Relaxed structures: P-3m1 Sc2C(01-11) on P-421m BaS3(100)

4 cells of Sc2C(01-11) on 3 of BaS3(100), with [2-1-10] along [010]; the film is strained by +3.4% and −1.4% in the plane and −0.2% along its normal. The learned potential PET-MAD placed the film on the substrate, for up to three pairs of terminations. DFT then relaxed up to 6 Å on each side of the interface, with the rest of the substrate held and the rest of the film rigid, and the same atoms of each slab alone.

The strained slab of P-3m1 Sc2C(01-11) alone (20 C and 40 Sc atoms), relaxed in r2SCAN+rVV10:
60
Lattice="0 6.8689 0 -12.4914 0 0 0 0 24" pbc="T T F"
Sc -8.834 0.073 6.759
Sc -2.588 1.791 6.758
Sc -8.834 3.508 6.757
Sc -2.588 5.225 6.758
C -3.956 0.074 7.021
C -10.202 1.791 7.021
C -3.957 3.509 7.021
C -10.202 5.225 7.021
Sc -11.77 0.075 7.226
Sc -5.524 1.793 7.226
Sc -11.77 3.51 7.226
Sc -5.524 5.227 7.226
Sc -3.857 0.075 9.223
Sc -10.102 1.792 9.223
Sc -3.857 3.51 9.223
Sc -10.102 5.227 9.223
C -11.606 0.076 9.45
C -5.36 1.793 9.45
C -5.36 5.228 9.45
C -11.605 3.51 9.45
Sc -6.89 0.078 9.739
Sc -0.644 1.795 9.739
Sc -6.89 3.512 9.739
Sc -0.644 5.229 9.739
Sc -11.4 0.075 11.696
Sc -5.154 1.792 11.696
Sc -11.4 3.509 11.696
Sc -5.154 5.227 11.696
C -6.669 0.083 11.993
C -0.423 1.801 11.993
C -6.669 3.518 11.993
C -0.423 5.235 11.993
Sc -1.941 0.084 12.293
Sc -8.187 1.801 12.293
Sc -1.941 3.519 12.293
Sc -8.187 5.236 12.293
Sc -6.46 0.082 14.26
Sc -0.214 1.8 14.26
Sc -6.46 3.517 14.26
Sc -0.214 5.234 14.26
C -1.723 0.085 14.527
C -7.969 1.803 14.527
C -1.723 3.52 14.527
C -7.969 5.237 14.527
Sc -9.505 0.083 14.754
Sc -3.26 1.8 14.754
Sc -9.505 3.518 14.754
Sc -3.26 5.235 14.754
Sc -1.618 0.081 16.752
Sc -7.864 1.798 16.752
Sc -1.618 3.515 16.752
Sc -7.864 5.232 16.752
C -9.399 0.082 16.974
C -3.154 1.799 16.974
C -9.399 3.516 16.974
C -3.154 5.233 16.974
Sc -4.522 0.079 17.235
Sc -10.768 1.796 17.235
Sc -4.522 3.513 17.235
Sc -10.768 5.231 17.235
